Relaxed structures: LiPbAlBi2

Biaxial strain was applied to LiPbAlBi2 in the (001) plane. Positive strain is tensile. Indices refer to the conventional cell of the ordered crystal (Pmmm). The atoms and the rest of the lattice relaxed, so that the only stress is the imposed one.

LiPbAlBi2 (Pmmm), relaxed in LDA (GPAW):
{"group": "Pmmm", "cell": {"a": 3.432, "b": 4.673, "c": 9.28}, "sites": [["Al", "1f", 0.5, 0.5, 0], ["Bi", "2r", 0, 0.5, 0.2467], ["Li", "1h", 0.5, 0.5, 0.5], ["Pb", "1c", 0, 0, 0.5]]}

LiPbAlBi2 (Pmmm), +1.2% biaxial strain in the (001) plane, relaxed in LDA (GPAW):
{"group": "Pmmm", "cell": {"a": 3.473, "b": 4.73, "c": 9.183}, "sites": [["Al", "1f", 0.5, 0.5, 0], ["Bi", "2r", 0, 0.5, 0.2466], ["Li", "1h", 0.5, 0.5, 0.5], ["Pb", "1c", 0, 0, 0.5]]}

LiPbAlBi2 (Pmmm), +2.4% biaxial strain in the (001) plane, relaxed in LDA (GPAW):
{"group": "Pmmm", "cell": {"a": 3.515, "b": 4.786, "c": 9.079}, "sites": [["Al", "1f", 0.5, 0.5, 0], ["Bi", "2r", 0, 0.5, 0.2463], ["Li", "1h", 0.5, 0.5, 0.5], ["Pb", "1c", 0, 0, 0.5]]}

LiPbAlBi2 (Pmmm), +3.6% biaxial strain in the (001) plane, relaxed in LDA (GPAW):
{"group": "Pmmm", "cell": {"a": 3.556, "b": 4.843, "c": 8.957}, "sites": [["Al", "1f", 0.5, 0.5, 0], ["Bi", "2r", 0, 0.5, 0.2454], ["Li", "1h", 0.5, 0.5, 0.5], ["Pb", "1c", 0, 0, 0.5]]}

LiPbAlBi2 (Pmmm), +3.6% biaxial strain in the (001) plane, other dimensions held, relaxed in LDA (GPAW):
{"group": "Pmmm", "cell": {"a": 3.556, "b": 4.843, "c": 9.28}, "sites": [["Al", "1f", 0.5, 0.5, 0], ["Bi", "2r", 0, 0.5, 0.2465], ["Li", "1h", 0.5, 0.5, 0.5], ["Pb", "1c", 0, 0, 0.5]]}
